Relaxed structures: P6/mmm YSi2(10-10) on Pm-3m SrTiO3(100)

5 cells of YSi2(10-10) on 5 of SrTiO3(100), with [2-42-3] along [012]; the film is strained by −1.8% and −4.0% in the plane and +4.2% along its normal. The learned potential PET-MAD placed the film on the substrate, for up to three pairs of terminations. DFT then relaxed up to 6 Å on each side of the interface, with the rest of the substrate held and the rest of the film rigid, and the same atoms of each slab alone.

The interface (75 O, 40 Si, 25 Sr, 25 Ti and 20 Y atoms), relaxed in r2SCAN+rVV10:
185
Lattice="3.902 7.804 0 -7.804 3.902 0 0 0 46.08" pbc="T T F"
O -1.954 1.948 6.557
O -5.856 5.85 6.557
O -1.954 5.85 6.557
O 1.948 5.85 6.557
O -1.954 9.752 6.557
Sr -7.8 3.904 6.766
Sr -3.898 3.904 6.766
Sr 0.004 3.904 6.766
Sr -3.898 7.806 6.766
Sr 0.004 7.806 6.766
O -0.001 1.949 8.503
Ti -1.95 1.952 8.458
O -5.854 3.9 8.502
O -1.952 3.9 8.502
O 1.95 3.9 8.502
Ti -5.852 5.854 8.458
O -3.903 5.851 8.503
Ti -1.95 5.854 8.458
O -0.001 5.851 8.503
Ti 1.952 5.854 8.458
O -1.952 7.802 8.502
O 1.95 7.802 8.502
O -3.903 9.753 8.503
Ti -1.95 9.756 8.458
O -0.001 9.753 8.503
O -1.952 1.949 10.469
Sr -7.802 3.903 10.511
Sr -3.9 3.903 10.511
Sr 0.002 3.903 10.511
O -5.854 5.851 10.469
O -1.952 5.851 10.469
O 1.95 5.851 10.469
Sr -3.9 7.805 10.511
Sr 0.002 7.805 10.511
O -1.952 9.753 10.469
O -3.902 1.951 12.404
Ti -1.951 1.951 12.404
O 0 1.951 12.404
O -5.853 3.902 12.404
O -1.951 3.902 12.404
O 1.951 3.902 12.404
Ti -5.853 5.853 12.404
O -3.902 5.853 12.404
Ti -1.951 5.853 12.404
O 0 5.853 12.404
Ti 1.951 5.853 12.404
O -1.951 7.804 12.404
O 1.951 7.804 12.404
O -3.902 9.755 12.404
Ti -1.951 9.755 12.404
Sr 0 0 14.355
O -1.951 1.951 14.355
Sr -3.902 3.902 14.355
Sr 0 3.902 14.355
O -5.853 5.853 14.355
O -1.951 5.853 14.355
O 1.951 5.853 14.355
Sr -3.902 7.804 14.355
Sr 0 7.804 14.355
O -1.951 9.755 14.355
O -3.902 1.951 16.306
Ti -1.951 1.951 16.306
O 0 1.951 16.306
O -5.853 3.902 16.306
O -1.951 3.902 16.306
O 1.951 3.902 16.306
Ti -5.853 5.853 16.306
O -3.902 5.853 16.306
Ti -1.951 5.853 16.306
O 0 5.853 16.306
Ti 1.951 5.853 16.306
O -1.951 7.804 16.306
O 1.951 7.804 16.306
O -3.902 9.755 16.306
Ti -1.951 9.755 16.306
Sr 0 0 18.257
O -1.951 1.951 18.257
Sr -3.902 3.902 18.257
Sr 0 3.902 18.257
O -5.853 5.853 18.257
O -1.951 5.853 18.257
O 1.951 5.853 18.257
Sr -3.902 7.804 18.257
Sr 0 7.804 18.257
O -1.951 9.755 18.257
O 1.93 7.808 20.143
Ti -1.943 1.927 20.173
O 0.018 1.945 20.179
O -5.851 3.874 20.247
Ti -5.859 5.85 20.165
O -3.912 5.848 20.155
Ti -1.979 5.876 20.181
Ti 1.947 5.869 20.179
O -1.924 7.796 20.151
O -3.893 9.743 20.172
Ti -1.969 9.747 20.184
O -3.882 1.961 20.301
O -1.954 3.906 20.303
O 1.945 3.909 20.251
O -0.015 5.836 20.312
Sr -3.91 3.922 22.089
Sr -0.039 3.854 22.09
Sr -0.012 7.807 22.101
Sr -3.966 7.872 22.082
O -1.724 1.797 22.199
O -5.792 5.799 22.163
O 2.105 6.009 22.151
O -2.207 6.059 22.25
O -2.043 9.564 22.222
Sr -3.865 11.669 22.196
O 1.9 3.872 23.836
O -0.037 5.831 23.773
O 0.071 9.705 23.791
O -5.847 3.841 23.934
O -1.971 3.905 23.872
Ti -2.011 2.089 24.006
Ti 1.755 5.706 23.964
Ti -5.779 5.861 24.039
Ti -1.974 5.932 24.112
Ti -1.835 9.826 24.094
O -3.844 9.496 24.238
O 2.099 7.753 24.325
O 0.053 1.971 24.367
O -3.955 5.878 24.593
O -1.69 7.753 24.631
Si -4.243 9.464 25.888
Si 2.216 7.627 26.042
Si 0.465 2.019 26.106
Si -4.381 2.802 26.549
Si -1.262 4.873 26.482
Y -0.877 7.788 26.736
Y -4.163 5.607 26.863
Y 1.341 4.784 27.686
Y -1.746 2.41 27.836
Si -3.57 8.265 27.811
Y -3.165 11.142 27.82
Si 1.777 7.489 28.616
Si -1.479 5.346 28.717
Si -6.684 6.002 28.749
Si -4.453 2.658 28.853
Si -4.961 7.23 29.814
Si -2.253 9.206 29.841
Si -0.543 0.882 30.001
Si -2.958 4.057 29.991
Si 0.213 6.395 29.956
Y -0.103 3.613 31.191
Y -5.612 4.392 31.223
Y 0.646 9.026 31.229
Y -2.469 6.718 31.313
Y -4.823 9.86 31.254
Si -0.512 0.873 32.328
Si -2.853 3.994 32.328
Si 0.268 6.335 32.328
Si -5.195 7.116 32.328
Si -2.073 9.457 32.328
Si -4.413 2.821 33.615
Si -1.291 5.162 33.615
Si -6.754 5.942 33.615
Si 1.83 7.503 33.615
Si -3.633 8.283 33.615
Y -1.682 2.431 34.731
Y 1.44 4.772 34.731
Y -4.023 5.553 34.731
Y -0.901 7.894 34.731
Y -3.243 11.016 34.731
Si -4.413 2.821 35.952
Si -1.292 5.162 35.952
Si -6.755 5.942 35.952
Si 1.83 7.503 35.952
Si -3.633 8.284 35.952
Si -0.514 0.873 37.235
Si -2.855 3.995 37.235
Si 0.266 6.336 37.235
Si -5.197 7.117 37.235
Si -2.075 9.458 37.235
Y -0.122 3.6 38.407
Y -5.584 4.38 38.407
Y -2.463 6.722 38.407
Y 0.659 9.063 38.407
Y -4.804 9.843 38.407
Si -0.514 0.865 39.528
Si -2.855 3.986 39.528
Si 0.266 6.328 39.528
Si -5.196 7.108 39.528
Si -2.075 9.449 39.528

The strained slab of P6/mmm YSi2(10-10) alone (40 Si and 20 Y atoms), relaxed in r2SCAN+rVV10:
60
Lattice="3.902 7.804 0 -7.804 3.902 0 0 0 26.88" pbc="T T F"
Si -4.418 2.798 6.907
Si -1.297 5.139 6.907
Si -6.76 5.92 6.907
Si 1.825 7.48 6.907
Si -3.638 8.261 6.907
Y -1.687 2.409 8.043
Y 1.435 4.75 8.043
Y -4.028 5.53 8.043
Y -0.907 7.871 8.043
Y -3.248 10.993 8.043
Si -4.419 2.8 9.18
Si -1.297 5.141 9.18
Si -6.76 5.921 9.18
Si 1.824 7.482 9.18
Si -3.638 8.262 9.18
Si -0.514 0.846 10.455
Si -2.856 3.967 10.455
Si 0.266 6.308 10.455
Si -5.197 7.089 10.455
Si -2.075 9.43 10.455
Y -0.124 3.577 11.661
Y -5.587 4.358 11.661
Y -2.466 6.699 11.661
Y 0.656 9.04 11.661
Y -4.807 9.821 11.661
Si -0.515 0.847 12.796
Si -2.856 3.969 12.796
Si 0.265 6.31 12.796
Si -5.198 7.09 12.796
Si -2.076 9.432 12.796
Si -4.416 2.795 14.082
Si -1.294 5.137 14.082
Si -6.757 5.917 14.082
Si 1.827 7.478 14.082
Si -3.635 8.258 14.082
Y -1.685 2.406 15.198
Y 1.437 4.747 15.198
Y -4.026 5.528 15.198
Y -0.904 7.869 15.198
Y -3.245 10.99 15.198
Si -4.416 2.796 16.419
Si -1.295 5.137 16.419
Si -6.758 5.917 16.419
Si 1.827 7.478 16.419
Si -3.636 8.258 16.419
Si -0.517 0.848 17.702
Si -2.858 3.97 17.702
Si 0.263 6.311 17.702
Si -5.199 7.091 17.702
Si -2.078 9.432 17.702
Y -0.124 3.575 18.875
Y -5.587 4.355 18.875
Y -2.466 6.697 18.875
Y 0.656 9.038 18.875
Y -4.807 9.818 18.875
Si -0.517 0.84 19.995
Si -2.858 3.961 19.995
Si 0.264 6.302 19.995
Si -5.199 7.083 19.995
Si -2.078 9.424 19.995

The interface (75 O, 40 Si, 25 Sr, 25 Ti and 20 Y atoms), relaxed in r2SCAN+rVV10:
185
Lattice="3.902 7.804 0 -7.804 3.902 0 0 0 48" pbc="T T F"
Ti -2.012 1.904 7.55
O -3.856 1.98 7.462
O 0.046 1.979 7.462
O -5.815 3.937 7.456
O -1.913 3.937 7.456
Ti -5.914 5.806 7.55
Ti -2.012 5.806 7.55
Ti 1.89 5.806 7.55
O -3.856 5.881 7.462
O 0.046 5.881 7.462
O -5.815 7.839 7.456
O -1.913 7.839 7.456
O 1.989 7.839 7.456
Ti -2.012 9.708 7.55
O -3.856 9.783 7.462
Sr -3.937 3.886 9.29
Sr -0.035 3.886 9.29
Sr -3.937 7.787 9.29
Sr -0.035 7.787 9.29
Sr 3.867 7.787 9.29
O -1.932 1.957 9.39
O -5.834 5.859 9.39
O -1.932 5.859 9.39
O 1.97 5.859 9.39
O -1.932 9.761 9.39
O -3.88 1.952 11.341
O 0.022 1.952 11.341
O -5.825 3.902 11.341
O -1.923 3.902 11.341
O -3.88 5.854 11.341
O 0.022 5.854 11.341
O -5.825 7.804 11.341
O -1.923 7.804 11.341
O 1.979 7.804 11.341
O -3.88 9.756 11.341
Ti -1.994 1.948 11.358
Ti -5.896 5.85 11.358
Ti -1.994 5.85 11.358
Ti 1.908 5.85 11.358
Ti -1.994 9.752 11.358
Sr 0 0 13.28
O -1.951 1.951 13.28
Sr -3.902 3.902 13.28
Sr 0 3.902 13.28
O -5.853 5.853 13.28
O -1.951 5.853 13.28
O 1.951 5.853 13.28
Sr -3.902 7.804 13.28
Sr 0 7.804 13.28
O -1.951 9.755 13.28
O -3.902 1.951 15.231
Ti -1.951 1.951 15.231
O 0 1.951 15.231
O -5.853 3.902 15.231
O -1.951 3.902 15.231
O 1.951 3.902 15.231
Ti -5.853 5.853 15.231
O -3.902 5.853 15.231
Ti -1.951 5.853 15.231
O 0 5.853 15.231
Ti 1.951 5.853 15.231
O -1.951 7.804 15.231
O 1.951 7.804 15.231
O -3.902 9.755 15.231
Ti -1.951 9.755 15.231
Sr 0 0 17.182
O -1.951 1.951 17.182
Sr -3.902 3.902 17.182
Sr 0 3.902 17.182
O -5.853 5.853 17.182
O -1.951 5.853 17.182
O 1.951 5.853 17.182
Sr -3.902 7.804 17.182
Sr 0 7.804 17.182
O -1.951 9.755 17.182
O -3.902 1.951 19.133
Ti -1.951 1.951 19.133
O 0 1.951 19.133
O -5.853 3.902 19.133
O -1.951 3.902 19.133
O 1.951 3.902 19.133
Ti -5.853 5.853 19.133
O -3.902 5.853 19.133
Ti -1.951 5.853 19.133
O 0 5.853 19.133
Ti 1.951 5.853 19.133
O -1.951 7.804 19.133
O 1.951 7.804 19.133
O -3.902 9.755 19.133
Ti -1.951 9.755 19.133
O -1.943 1.99 21.049
Sr -3.891 3.884 21.045
Sr 0.038 7.803 21.039
Sr 3.868 7.798 21.049
Sr 0.012 3.895 21.061
O 1.958 5.787 21.059
O -5.82 5.855 21.14
O -2.002 5.881 21.108
Sr -3.931 7.819 21.05
O -1.963 9.753 21.1
O 1.951 7.81 22.903
O -3.929 1.964 23.004
O -1.952 3.924 23.028
O -0.018 5.85 23
Ti -1.949 5.854 23.001
O -3.894 9.737 23.03
Ti -1.969 9.745 22.994
Ti -1.934 1.962 23.05
O 0.022 1.959 23.065
O -5.865 3.888 23.078
Ti -5.845 5.828 23.067
Ti 1.933 5.846 23.089
O -1.957 7.81 23.094
O -3.907 5.845 23.162
O -5.857 7.765 23.163
Sr -3.875 3.815 24.835
Sr 0.071 7.85 24.763
Sr 3.799 7.81 24.812
O -2.01 1.915 24.882
O 1.949 5.983 24.904
Sr -3.931 7.86 24.912
Sr 0.013 3.888 24.957
O -1.873 5.849 25.053
O -1.96 9.755 25.13
O -5.878 5.667 25.22
Si -2.109 5.823 26.749
Si -2.09 10.115 26.858
Y -5.949 5.378 27.39
Si -1.094 1.855 27.485
Si 2.119 4.303 27.612
Si -0.324 7.164 27.621
Y 2.483 6.918 28.645
Y -3.703 2.155 28.795
Y -0.595 4.457 28.836
Y -2.971 7.799 28.768
Si -3.504 4.991 29.528
Si -2.579 10.6 29.577
Si -0.772 1.674 29.779
Si -0.256 7.261 29.902
Si -5.641 8.053 29.884
Si -4.96 3.867 31.015
Si -1.916 6.031 31.02
Si 1.394 8.469 31.012
Si -4.07 9.366 30.996
Si 0.616 2.943 31.088
Y -1.395 8.852 32.241
Y -2.204 3.371 32.271
Y -7.636 4.172 32.298
Y 0.949 5.756 32.284
Y -4.498 6.518 32.273
Si 0.555 3 33.388
Si -4.907 3.781 33.388
Si -1.786 6.122 33.388
Si 1.336 8.463 33.388
Si -4.127 9.244 33.388
Si -1.004 1.827 34.674
Si -3.345 4.949 34.674
Si -0.224 7.29 34.674
Si -5.686 8.07 34.674
Si -2.565 10.411 34.674
Y -3.736 2.218 35.79
Y -0.614 4.559 35.79
Y -6.077 5.34 35.79
Y 2.507 6.9 35.79
Y -2.955 7.681 35.79
Si -1.005 1.827 37.011
Si -3.346 4.949 37.011
Si -0.224 7.29 37.011
Si -5.687 8.07 37.011
Si -2.565 10.411 37.011
Si 0.553 3.001 38.294
Si -4.909 3.782 38.294
Si -1.788 6.123 38.294
Si 1.334 8.464 38.294
Si -4.129 9.245 38.294
Y -2.175 3.387 39.467
Y -7.638 4.167 39.467
Y 0.946 5.728 39.467
Y -4.517 6.508 39.467
Y -1.395 8.85 39.467
Si 0.554 2.993 40.587
Si -4.909 3.773 40.587
Si -1.788 6.114 40.587
Si 1.334 8.456 40.587
Si -4.129 9.236 40.587
